Relaxed structures from a DFT study of Fe on Sc's site at the superlattice intrinsic stacking fault on (111) in Al3Sc (Pm-3m)

They can include metastable forms and reference structures, such as a clean host or a free molecule. Learned potentials proposed many of the starting structures, and made any amorphous part.

A guest at one site (Al90FeSc29, net moment 2.8 μB), relaxed in r2SCAN:
120
Lattice="8.6692 -5.0052 0 0 10.0104 0 -2.8897 -1.6684 23.5511" pbc="T T T"
Sc 5.786 -3.333 1.216
Al 1.451 -0.829 1.213
Al 4.341 -0.829 1.212
Al 7.23 -0.829 1.212
Al 0.007 1.673 1.213
Sc 2.896 1.674 1.212
Al 5.786 1.673 1.211
Al 1.451 4.176 1.212
Al 4.341 4.176 1.211
Al 7.23 4.176 1.21
Sc 0.005 6.679 1.216
Al 2.896 6.678 1.212
Al 7.233 -4.167 3.58
Sc 2.896 -1.665 3.573
Al 5.785 -1.662 3.581
Al 1.452 0.84 3.577
Al 4.341 0.839 3.578
Al 7.229 0.84 3.58
Sc 0.005 3.343 3.573
Al 2.895 3.342 3.578
Sc 5.787 3.343 3.572
Al 1.452 5.843 3.581
Al 4.341 5.843 3.58
Al 0.007 8.35 3.58
Al 4.339 -2.498 5.949
Al 7.232 -2.495 5.949
Al 2.896 0 5.937
Al 1.446 2.51 5.937
Al 4.347 2.511 5.937
Al 7.23 2.511 5.95
Al 0.005 5.009 5.949
Al 5.789 5.008 5.95
Al 1.454 7.513 5.949
Sc 0.011 0.008 5.952
Sc 5.781 0.008 5.952
Sc 2.896 5.004 5.952
Sc 5.789 -3.33 8.336
Al 1.468 -0.831 8.297
Al 4.326 -0.832 8.3
Al 7.221 -0.821 8.294
Al 0.013 1.689 8.297
Sc 2.898 1.675 8.301
Al 5.783 1.69 8.298
Al 1.441 4.165 8.3
Al 4.354 4.165 8.298
Al 7.244 4.184 8.297
Sc 0.009 6.68 8.336
Al 2.898 6.666 8.294
Sc 5.845 3.376 10.649
Al 7.352 -4.186 10.657
Sc 2.896 -1.731 10.65
Al 5.741 -1.547 10.657
Al 7.11 0.82 10.657
Al 1.483 0.857 10.718
Al 4.31 0.857 10.718
Al 2.896 3.306 10.718
Sc -0.053 3.376 10.65
Al 1.529 5.748 10.657
Al 4.264 5.75 10.657
Al 0.05 8.462 10.657
Sc 5.784 -3.332 12.94
Sc 0.006 6.677 12.94
Al 2.896 -3.478 12.982
Al -1.312 -0.756 12.981
Al 1.458 -0.727 12.981
Al 4.335 -0.727 12.982
Al 0.098 1.628 12.981
Al 5.7 1.628 12.983
Al 1.537 4.12 12.982
Al 4.258 4.124 12.983
Al -1.565 4.249 12.982
Fe 2.917 1.685 13.164
Al 4.347 -4.182 15.299
Al 0.023 -1.66 15.3
Sc 2.895 -1.702 15.319
Al 5.768 -1.66 15.3
Al -1.427 0.852 15.3
Al 1.483 0.857 15.276
Al 4.311 0.856 15.281
Al 2.896 3.307 15.281
Sc -0.028 3.36 15.319
Sc 5.819 3.361 15.322
Al 1.446 5.827 15.3
Al -1.45 5.858 15.299
Al 5.789 -4.996 17.672
Al 1.45 -2.501 17.673
Al 4.344 -2.501 17.672
Sc 0.011 0.008 17.653
Al 2.897 0.01 17.656
Sc 5.783 0.008 17.653
Al -1.442 2.508 17.673
Al 1.456 2.506 17.656
Al 4.337 2.506 17.657
Al 0.004 5.015 17.672
Sc 2.897 5.006 17.653
Al -1.434 7.513 17.672
Al 2.897 -3.333 20.034
Sc 5.787 -3.331 20.035
Al -1.437 -0.828 20.035
Al 1.451 -0.828 20.032
Al 4.342 -0.828 20.033
Al 0.007 1.673 20.032
Sc 2.897 1.674 20.021
Al 5.787 1.673 20.032
Al -1.439 4.178 20.034
Al 1.452 4.176 20.033
Al 4.341 4.177 20.032
Sc 0.007 6.68 20.035
Al 4.341 -4.166 22.399
Al 0.008 -1.663 22.397
Sc 2.898 -1.664 22.399
Al 5.787 -1.662 22.398
Al -1.437 0.84 22.397
Al 1.452 0.84 22.395
Al 4.343 0.84 22.396
Sc 0.007 3.343 22.399
Al 2.898 3.343 22.396
Sc 5.787 3.343 22.4
Al -1.439 5.845 22.399
Al 1.453 5.844 22.398

A guest at one site (Al90FeSc29, net moment 2.7 μB), relaxed in r2SCAN:
120
Lattice="8.6692 -5.0052 0 0 10.0104 0 -2.8897 -1.6684 23.5511" pbc="T T T"
Sc 5.782 -3.329 1.214
Al 1.45 -0.827 1.211
Al 4.337 -0.828 1.212
Al 7.229 -0.826 1.214
Al 0.004 1.677 1.211
Sc 2.893 1.676 1.214
Al 5.782 1.675 1.213
Al 1.447 4.179 1.212
Al 4.337 4.179 1.213
Al 7.227 4.178 1.208
Sc 0.003 6.681 1.214
Al 2.894 6.683 1.214
Al 7.228 -4.164 3.577
Sc 2.892 -1.661 3.578
Al 5.782 -1.66 3.578
Al 1.448 0.841 3.576
Al 4.339 0.841 3.578
Al 7.227 0.841 3.577
Sc 0.003 3.344 3.578
Al 2.893 3.346 3.578
Sc 5.783 3.344 3.576
Al 1.449 5.846 3.578
Al 4.337 5.847 3.577
Al 0.003 8.351 3.577
Al 4.336 -2.493 5.946
Al 7.23 -2.494 5.944
Al 2.893 0.005 5.945
Al 1.446 2.511 5.945
Al 4.343 2.513 5.941
Al 7.224 2.512 5.942
Al 0.004 5.01 5.946
Al 5.783 5.009 5.942
Al 1.45 7.516 5.944
Sc 0.004 0.008 5.955
Sc 5.783 0.007 5.954
Sc 2.892 5.013 5.954
Sc 5.785 -3.329 8.306
Al 1.455 -0.831 8.31
Al 4.33 -0.828 8.313
Al 7.238 -0.827 8.31
Al 0.003 1.685 8.31
Sc 2.896 1.677 8.305
Al 5.784 1.683 8.295
Al 1.444 4.172 8.313
Al 4.345 4.176 8.295
Al 7.224 4.176 8.298
Sc 0.005 6.683 8.306
Al 2.898 6.69 8.31
Al 7.296 -4.21 10.642
Al 5.783 -1.56 10.644
Al 1.363 0.793 10.643
Al 4.412 0.807 10.641
Al 7.155 0.807 10.643
Al 2.9 3.426 10.641
Al 1.536 5.796 10.644
Al 4.271 5.801 10.643
Al -0.003 8.432 10.642
Sc 2.894 -1.66 10.696
Sc 0.005 3.345 10.696
Sc 5.784 3.345 10.661
Sc 2.851 1.652 12.948
Sc 0.045 6.657 12.95
Al 2.925 -3.438 13.006
Sc 5.783 -3.281 12.95
Al -1.47 -0.843 13.05
Al 1.34 -0.798 13.005
Al 4.416 -0.746 13.005
Al -0.026 1.568 13.005
Al 1.557 4.206 13.005
Al -1.52 4.261 13.006
Al 5.783 1.71 13.05
Al 4.367 4.162 13.05
Al 4.386 -4.224 15.323
Al -0.075 -1.673 15.326
Sc 2.891 -1.662 15.309
Al 5.781 -1.664 15.325
Al -1.491 0.78 15.326
Al 1.452 0.844 15.322
Al 4.367 0.915 15.325
Sc 0.001 3.344 15.309
Al 2.971 3.333 15.325
Al 1.444 5.848 15.325
Al -1.47 5.919 15.323
Fe 5.784 3.345 15.472
Al 5.785 -5.024 17.638
Al 4.364 2.526 17.637
Al -1.464 7.531 17.638
Al 1.434 -2.492 17.665
Al 4.344 -2.509 17.663
Sc 0.027 0.022 17.667
Al 2.904 0.021 17.663
Sc 5.784 -0.017 17.667
Al -1.446 2.496 17.665
Al 1.465 2.513 17.663
Al -0.006 5.026 17.663
Sc 2.872 5.027 17.667
Al 2.894 -3.328 20.032
Sc 5.784 -3.33 20.034
Al -1.443 -0.827 20.02
Al 1.449 -0.824 20.032
Al 4.339 -0.826 20.033
Al 0.006 1.676 20.032
Sc 2.897 1.679 20.035
Al 5.784 1.68 20.019
Al -1.44 4.179 20.032
Al 1.449 4.18 20.033
Al 4.342 4.178 20.019
Sc 0.003 6.683 20.034
Al 4.341 -4.162 22.4
Al 0.004 -1.66 22.398
Sc 2.895 -1.659 22.395
Al 5.784 -1.66 22.4
Al -1.441 0.842 22.398
Al 1.449 0.842 22.401
Al 4.34 0.843 22.398
Sc 0.006 3.346 22.395
Al 2.895 3.346 22.398
Sc 5.785 3.346 22.38
Al -1.439 5.849 22.4
Al 1.45 5.848 22.4

A guest at one site (Al90FeSc29, net moment 3.2 μB), relaxed in r2SCAN:
120
Lattice="8.6692 -5.0052 0 0 10.0104 0 -2.8897 -1.6684 23.5511" pbc="T T T"
Sc 5.779 -3.335 1.21
Al 1.445 -0.833 1.209
Al 4.335 -0.832 1.209
Al 7.223 -0.832 1.213
Al 0 1.67 1.209
Sc 2.89 1.67 1.189
Al 5.78 1.67 1.21
Al 1.446 4.173 1.209
Al 4.335 4.173 1.21
Al 7.225 4.173 1.212
Sc 0 6.675 1.21
Al 2.89 6.674 1.213
Al 7.226 -4.171 3.575
Sc 2.889 -1.668 3.573
Al 5.78 -1.664 3.576
Al 1.443 0.835 3.568
Al 4.337 0.834 3.571
Al 7.223 0.835 3.575
Sc -0.001 3.338 3.573
Al 2.89 3.341 3.571
Sc 5.78 3.339 3.574
Al 1.448 5.839 3.576
Al 4.333 5.84 3.575
Al -0.001 8.346 3.575
Al 4.333 -2.5 5.939
Al 7.226 -2.5 5.936
Sc 0.001 0.002 5.949
Al 2.89 0 5.937
Al 1.444 2.506 5.937
Al 4.336 2.505 5.937
Al 7.223 2.505 5.938
Al 0 5.005 5.939
Al 5.78 5.005 5.938
Al 1.447 7.51 5.936
Sc 5.779 0.002 5.953
Sc 2.889 5.006 5.953
Sc 5.783 -3.333 8.3
Al 1.454 -0.835 8.296
Al 4.329 -0.836 8.302
Al 7.234 -0.835 8.3
Al 0.002 1.679 8.296
Sc 2.892 1.672 8.3
Al 5.781 1.679 8.299
Al 1.439 4.169 8.302
Al 4.343 4.17 8.299
Al 7.219 4.17 8.299
Sc 0.003 6.677 8.3
Al 2.892 6.685 8.3
Al 7.294 -4.211 10.644
Al 5.78 -1.587 10.647
Al 1.377 0.796 10.644
Al 4.404 0.797 10.647
Al 7.157 0.797 10.648
Al 2.89 3.418 10.647
Al 1.514 5.801 10.647
Al 4.267 5.802 10.648
Al -0.001 8.425 10.644
Sc 2.888 -1.664 10.668
Sc 0.001 3.335 10.668
Sc 5.783 3.341 10.667
Al 2.89 -3.42 12.998
Sc 5.784 -3.338 12.984
Al -1.366 -0.787 13.008
Al 1.365 -0.785 13.009
Al 4.407 -0.79 12.997
Al 0.001 1.577 13.009
Al 5.78 1.587 12.998
Sc 2.886 1.668 12.983
Al -1.518 4.216 12.998
Al 1.518 4.214 12.997
Al 4.263 4.215 12.998
Sc 0 6.68 12.984
Al 4.355 -4.171 15.348
Sc 2.911 -1.682 15.324
Al 5.789 -1.685 15.35
Al 4.312 0.833 15.349
Al 2.876 3.319 15.349
Sc 5.754 3.323 15.323
Sc -0.002 3.364 15.323
Al -1.436 5.86 15.348
Al 1.434 5.859 15.349
Al -0.001 -1.633 15.398
Al -1.416 0.817 15.398
Al 1.415 0.818 15.394
Al 5.845 -5.005 17.686
Al 4.336 -2.502 17.687
Al 1.413 -2.444 17.688
Fe 0.002 0.002 17.678
Al 2.824 -0.001 17.687
Sc 5.78 0.001 17.676
Al -1.411 2.447 17.688
Al 1.41 2.448 17.687
Al 4.333 2.503 17.688
Al 0 5.008 17.687
Sc 2.89 5.007 17.676
Al -1.413 7.567 17.686
Al 2.879 -3.327 20.028
Sc 5.753 -3.32 20.047
Al -1.41 -0.813 19.978
Al 1.412 -0.812 19.978
Al 4.322 -0.828 20.029
Al 0.001 1.63 19.978
Sc 2.917 1.685 20.048
Al 5.792 1.678 20.029
Al -1.443 4.158 20.028
Al 1.443 4.158 20.029
Al 4.348 4.178 20.029
Sc 0.001 6.644 20.048
Al 4.335 -4.17 22.398
Al 0.001 -1.665 22.38
Sc 2.888 -1.664 22.393
Al 5.78 -1.665 22.397
Al -1.442 0.835 22.38
Al 1.445 0.836 22.382
Al 4.336 0.836 22.398
Sc 0.002 3.335 22.393
Al 2.891 3.339 22.398
Sc 5.784 3.341 22.392
Al -1.445 5.841 22.398
Al 1.447 5.84 22.397

A guest at one site (Al90FeSc29, net moment 3 μB), relaxed in r2SCAN:
120
Lattice="8.6692 -5.0052 0 0 10.0104 0 -2.8897 -1.6684 23.5511" pbc="T T T"
Sc 5.782 -3.34 1.201
Al 1.448 -0.832 1.205
Al 4.336 -0.833 1.202
Al 7.228 -0.834 1.204
Al 0.003 1.67 1.205
Sc 2.895 1.671 1.2
Al 5.782 1.671 1.184
Al 1.446 4.171 1.202
Al 4.338 4.171 1.184
Al 7.226 4.172 1.184
Sc -0.001 6.677 1.201
Al 2.892 6.676 1.204
Sc 5.782 3.339 3.539
Al 7.229 -4.171 3.568
Sc 2.893 -1.668 3.564
Al 5.782 -1.666 3.571
Al 1.447 0.836 3.57
Al 4.339 0.835 3.567
Al 7.226 0.836 3.567
Sc 0.002 3.339 3.564
Al 2.892 3.34 3.567
Al 1.448 5.84 3.571
Al 4.337 5.841 3.567
Al 0.002 8.346 3.568
Al 4.337 -2.5 5.933
Al 7.228 -2.501 5.932
Sc 0.003 0.002 5.948
Al 2.892 0 5.931
Sc 5.781 0.001 5.946
Al 1.445 2.505 5.931
Al 4.338 2.505 5.925
Al 7.227 2.505 5.929
Al 0.003 5.007 5.933
Sc 2.892 5.007 5.946
Al 5.782 5.006 5.929
Al 1.448 7.511 5.932
Sc 5.783 -3.334 8.3
Al 1.456 -0.835 8.289
Al 4.331 -0.836 8.292
Al 7.235 -0.835 8.289
Al 0.004 1.68 8.289
Sc 2.894 1.672 8.292
Al 5.784 1.679 8.289
Al 1.44 4.17 8.292
Al 4.346 4.17 8.289
Al 7.221 4.17 8.291
Sc 0.003 6.677 8.3
Al 2.893 6.684 8.289
Al 7.3 -4.21 10.641
Al 5.779 -1.583 10.641
Al 1.385 0.8 10.643
Al 4.4 0.799 10.641
Al 7.153 0.797 10.641
Al 2.891 3.412 10.641
Al 1.518 5.797 10.641
Al 4.266 5.798 10.642
Al 0.004 8.428 10.641
Sc 2.893 -1.668 10.656
Sc 0.001 3.341 10.655
Sc 5.784 3.34 10.655
Al 2.893 -3.416 12.99
Sc 5.781 -3.336 12.973
Al -1.374 -0.793 12.987
Al 1.378 -0.791 12.992
Al 4.405 -0.792 12.991
Al 0.004 1.589 12.992
Al 5.781 1.59 12.992
Sc 2.892 1.67 13.002
Al -1.512 4.213 12.99
Al 1.516 4.211 12.991
Al 4.267 4.212 12.992
Sc 0.001 6.675 12.973
Al 4.344 -4.165 15.335
Al 0 -1.677 15.337
Sc 2.89 -1.664 15.338
Al 5.78 -1.677 15.337
Al -1.452 0.838 15.337
Sc 0.004 3.335 15.337
Sc 5.777 3.335 15.338
Al -1.435 5.845 15.335
Al 1.438 5.844 15.337
Al 1.456 0.841 15.356
Al 4.326 0.84 15.358
Al 2.891 3.326 15.358
Al 5.77 -5.011 17.699
Al 1.447 -2.488 17.701
Al 4.337 -2.487 17.699
Sc -0.026 -0.016 17.67
Al 2.892 0.039 17.748
Sc 5.811 -0.015 17.671
Al -1.431 2.497 17.701
Al 1.48 2.485 17.747
Al 4.304 2.484 17.749
Al 0.015 4.999 17.699
Sc 2.893 5.039 17.671
Al -1.454 7.502 17.699
Al 2.894 -3.338 20.041
Sc 5.783 -3.335 20.046
Al -1.441 -0.833 20.041
Al 1.48 -0.774 20.041
Al 4.306 -0.774 20.043
Al 0.07 1.668 20.04
Fe 2.892 1.669 20.031
Al 5.716 1.667 20.042
Al 1.483 4.115 20.042
Al 4.302 4.116 20.042
Al -1.444 4.174 20.041
Sc 0.004 6.674 20.046
Al 1.481 0.854 22.334
Al 4.307 0.856 22.336
Al 2.895 3.301 22.335
Al 4.336 -4.183 22.387
Al 0.015 -1.657 22.386
Sc 2.894 -1.698 22.399
Al 5.772 -1.656 22.386
Al -1.427 0.84 22.386
Sc -0.023 3.354 22.399
Sc 5.811 3.354 22.401
Al -1.454 5.846 22.387
Al 1.452 5.826 22.386

A guest at one site (Al90FeSc29, net moment 3.1 μB), relaxed in r2SCAN:
120
Lattice="8.6692 -5.0052 0 0 10.0104 0 -2.8897 -1.6684 23.5511" pbc="T T T"
Al 1.413 -0.814 1.141
Al 0 1.634 1.141
Al 7.254 4.19 1.139
Sc 5.752 -3.321 1.204
Al 4.321 -0.829 1.189
Al 7.226 -0.848 1.189
Sc 2.914 1.685 1.207
Al 5.789 1.678 1.191
Al 1.441 4.16 1.189
Al 4.346 4.177 1.191
Sc -0.002 6.646 1.204
Al 2.877 6.685 1.189
Al 7.226 -4.172 3.541
Al 1.441 0.834 3.54
Sc 5.782 3.34 3.55
Al -0.002 8.347 3.541
Sc 2.885 -1.664 3.552
Al 5.778 -1.664 3.558
Al 4.337 0.834 3.559
Al 7.221 0.835 3.556
Sc -0.001 3.334 3.552
Al 2.889 3.342 3.559
Al 1.446 5.84 3.558
Al 4.332 5.839 3.556
Al 4.331 -2.499 5.923
Al 7.225 -2.5 5.919
Sc 0 0.002 5.911
Al 2.89 0 5.92
Sc 5.779 0.001 5.932
Al 1.443 2.506 5.92
Al 4.338 2.507 5.922
Al 7.221 2.505 5.919
Al -0.001 5.004 5.923
Sc 2.888 5.008 5.932
Al 5.778 5.005 5.919
Al 1.446 7.51 5.919
Sc 5.78 -3.334 8.284
Al 1.453 -0.836 8.275
Al 4.326 -0.836 8.281
Al 7.233 -0.836 8.279
Al 0 1.68 8.275
Sc 2.891 1.671 8.286
Al 5.78 1.68 8.277
Al 1.437 4.168 8.282
Al 4.343 4.169 8.277
Al 7.215 4.168 8.275
Sc 0.001 6.676 8.283
Al 2.891 6.686 8.279
Al 7.293 -4.211 10.623
Sc 2.888 -1.666 10.65
Al 5.778 -1.584 10.624
Al 1.371 0.794 10.625
Al 4.406 0.795 10.624
Al 7.153 0.796 10.625
Sc -0.001 3.338 10.65
Sc 5.78 3.339 10.643
Al 2.89 3.422 10.624
Al 1.515 5.8 10.624
Al 4.264 5.801 10.625
Al -0.003 8.425 10.623
Al 2.891 -3.419 12.979
Sc 5.778 -3.333 12.956
Al -1.384 -0.797 12.983
Al 1.37 -0.793 12.98
Al 4.404 -0.789 12.978
Al -0.003 1.586 12.98
Al 5.779 1.597 12.983
Sc 2.885 1.668 12.953
Al -1.518 4.217 12.979
Al 1.516 4.212 12.978
Al 4.27 4.21 12.983
Sc 0 6.674 12.956
Al 4.341 -4.166 15.325
Al -0.005 -1.677 15.328
Sc 2.886 -1.668 15.322
Al 5.776 -1.675 15.322
Al -1.457 0.838 15.328
Al 1.448 0.839 15.32
Al 4.325 0.84 15.327
Sc -0.004 3.337 15.322
Al 2.888 3.329 15.327
Al -1.44 5.846 15.325
Al 1.436 5.843 15.322
Sc 5.775 3.337 15.355
Al 5.778 -5.005 17.704
Al 1.441 -2.501 17.685
Al 4.333 -2.503 17.684
Sc -0.004 0 17.675
Al 2.888 0.003 17.683
Sc 5.777 0.005 17.674
Al -1.448 2.502 17.685
Al 1.444 2.503 17.682
Al 4.335 2.505 17.704
Al -0.003 5.008 17.684
Sc 2.891 5.004 17.674
Al -1.447 7.51 17.704
Sc 5.778 -3.304 20.04
Sc 2.861 1.654 20.038
Sc 0.026 6.659 20.04
Al 2.901 -3.348 20.05
Al -1.481 -0.853 20.105
Al 1.427 -0.837 20.051
Al 4.336 -0.818 20.052
Al -0.013 1.658 20.051
Al 5.777 1.708 20.102
Al -1.451 4.19 20.051
Al 1.458 4.167 20.052
Al 4.366 4.153 20.102
Al 4.368 -4.227 22.397
Al -0.066 -1.668 22.398
Sc 2.89 -1.668 22.394
Al 5.779 -1.666 22.396
Al -1.479 0.78 22.398
Al 1.443 0.835 22.396
Al 4.367 0.893 22.395
Sc -0.001 3.34 22.394
Al 2.955 3.339 22.395
Fe 5.78 3.339 22.405
Al 1.445 5.84 22.395
Al -1.479 5.899 22.397
